Relaxed structures from a DFT study of these cases:
- Hf in place of one Co atom in the top plane of the ferromagnetic Co(0001) surface
- Hf in place of one Co atom 1.9 Å below the ferromagnetic Co(0001) surface
- Hf in place of one Co atom 4.0 Å below the ferromagnetic Co(0001) surface

They can include metastable forms, forms that only their symmetry keeps from distorting, and reference structures, such as a clean host or a free molecule. Many lattices were held, and may come from another functional. Learned potentials proposed many of the starting structures, and made any amorphous part.

A slab (53 Co and 1 Hf atoms, net moment 80.7 μB), relaxed in rev-vdW-DF2 with the first 18 atoms held:
54
Lattice="7.4199 0 0 -3.7099 6.4258 0 0 0 23.5" pbc="T T F"
Co 0 1.428 5.5
Co 2.473 1.428 5.5
Co 4.947 1.428 5.5
Co -1.237 3.57 5.5
Co 1.237 3.57 5.5
Co 3.71 3.57 5.5
Co -2.473 5.712 5.5
Co 0 5.712 5.5
Co 2.473 5.712 5.5
Co 1.237 0.714 7.497
Co 3.71 0.714 7.497
Co 6.183 0.714 7.497
Co 0 2.856 7.497
Co 2.473 2.856 7.497
Co 4.947 2.856 7.497
Co -1.237 4.998 7.497
Co 1.237 4.998 7.497
Co 3.71 4.998 7.497
Co 0.002 1.429 9.51
Co 2.473 1.429 9.513
Co 4.944 1.429 9.51
Co -1.237 3.572 9.517
Co 1.237 3.57 9.513
Co 3.71 3.57 9.513
Co -2.471 5.711 9.517
Co -0.002 5.711 9.517
Co 2.473 5.709 9.51
Co 1.237 0.71 11.492
Co 3.71 0.71 11.492
Co 6.183 0.714 11.478
Co -0.003 2.858 11.493
Co 2.473 2.856 11.493
Co 4.95 2.858 11.492
Co -1.237 4.998 11.506
Co 1.234 4.999 11.493
Co 3.713 5 11.492
Co -0.007 1.424 13.479
Co 2.473 1.423 13.507
Co 4.954 1.424 13.479
Co -1.236 3.579 13.524
Co 1.232 3.573 13.507
Co 3.715 3.573 13.507
Co -2.465 5.707 13.524
Co -0.008 5.707 13.524
Co 2.474 5.72 13.479
Co 6.184 0.714 15.445
Co 1.207 0.768 15.442
Co 3.74 0.768 15.442
Co 0.031 2.803 15.442
Co 4.915 2.803 15.442
Co 1.298 4.997 15.442
Co 3.649 4.997 15.442
Co 2.473 2.856 15.476
Hf -1.236 4.998 15.922

A slab (53 Co and 1 Hf atoms, net moment 81 μB), relaxed in rev-vdW-DF2 with the first 18 atoms held:
54
Lattice="7.4199 0 0 -3.7099 6.4258 0 0 0 23.5" pbc="T T F"
Co 0 1.428 5.5
Co 2.473 1.428 5.5
Co 4.947 1.428 5.5
Co -1.237 3.57 5.5
Co 1.237 3.57 5.5
Co 3.71 3.57 5.5
Co -2.473 5.712 5.5
Co 0 5.712 5.5
Co 2.473 5.712 5.5
Co 1.237 0.714 7.497
Co 3.71 0.714 7.497
Co 6.183 0.714 7.497
Co 0 2.856 7.497
Co 2.473 2.856 7.497
Co 4.947 2.856 7.497
Co -1.237 4.998 7.497
Co 1.237 4.998 7.497
Co 3.71 4.998 7.497
Co 0 1.428 9.518
Co 2.481 1.434 9.508
Co 4.939 1.434 9.508
Co -1.245 3.574 9.508
Co 1.245 3.573 9.508
Co 3.71 3.57 9.546
Co -2.475 5.703 9.508
Co 0 5.712 9.515
Co 2.475 5.703 9.508
Co 1.27 0.695 11.441
Co 6.15 0.695 11.441
Co 0 2.895 11.441
Co 3.71 0.715 11.502
Co 2.457 2.847 11.523
Co 4.963 2.847 11.523
Co -1.237 4.998 11.502
Co 1.237 4.998 11.502
Co 3.71 5.018 11.523
Co 3.71 3.57 13.526
Co 0 5.712 13.547
Hf 0 1.428 13.603
Co 2.536 1.418 13.551
Co 4.884 1.418 13.551
Co -1.26 3.63 13.551
Co 1.26 3.63 13.551
Co -2.433 5.663 13.551
Co 2.433 5.663 13.551
Co 3.71 0.709 15.516
Co 2.463 2.85 15.474
Co 4.957 2.85 15.474
Co -1.232 5.002 15.516
Co 1.232 5.001 15.515
Co 3.71 5.011 15.474
Co 1.288 0.685 15.67
Co 6.132 0.685 15.67
Co 0 2.916 15.669

A slab (53 Co and 1 Hf atoms, net moment 81.1 μB), relaxed in rev-vdW-DF2 with the first 18 atoms held:
54
Lattice="7.4199 0 0 -3.7099 6.4258 0 0 0 23.5" pbc="T T F"
Co 0 1.428 5.5
Co 2.473 1.428 5.5
Co 4.947 1.428 5.5
Co -1.237 3.57 5.5
Co 1.237 3.57 5.5
Co 3.71 3.57 5.5
Co -2.473 5.712 5.5
Co 0 5.712 5.5
Co 2.473 5.712 5.5
Co 1.237 0.714 7.497
Co 3.71 0.714 7.497
Co 6.183 0.714 7.497
Co 0 2.856 7.497
Co 2.473 2.856 7.497
Co 4.947 2.856 7.497
Co -1.237 4.998 7.497
Co 1.237 4.998 7.497
Co 3.71 4.998 7.497
Co 0 1.428 9.529
Co 4.947 1.428 9.529
Co -1.237 3.525 9.45
Co -2.512 5.734 9.451
Co 0.039 5.734 9.451
Co 2.473 5.712 9.529
Co 2.473 1.413 9.555
Co 1.223 3.578 9.555
Co 3.723 3.577 9.555
Co 6.183 0.714 11.535
Co 1.196 0.766 11.54
Co 3.751 0.766 11.539
Co 0.025 2.794 11.539
Co 4.922 2.794 11.539
Co 2.473 2.856 11.535
Hf -1.237 4.997 11.544
Co 1.302 5.007 11.539
Co 3.644 5.007 11.539
Co -0.001 1.428 13.595
Co 2.473 1.408 13.564
Co 4.947 1.427 13.595
Co 1.219 3.58 13.564
Co 3.727 3.58 13.564
Co 2.473 5.713 13.595
Co -1.237 3.527 13.678
Co -2.511 5.734 13.678
Co 0.038 5.734 13.678
Co 2.473 2.856 15.493
Co 1.238 0.728 15.561
Co 3.708 0.728 15.561
Co 6.183 0.714 15.552
Co 0.013 2.85 15.561
Co 4.934 2.85 15.561
Co -1.237 4.998 15.572
Co 1.248 4.99 15.561
Co 3.699 4.99 15.561
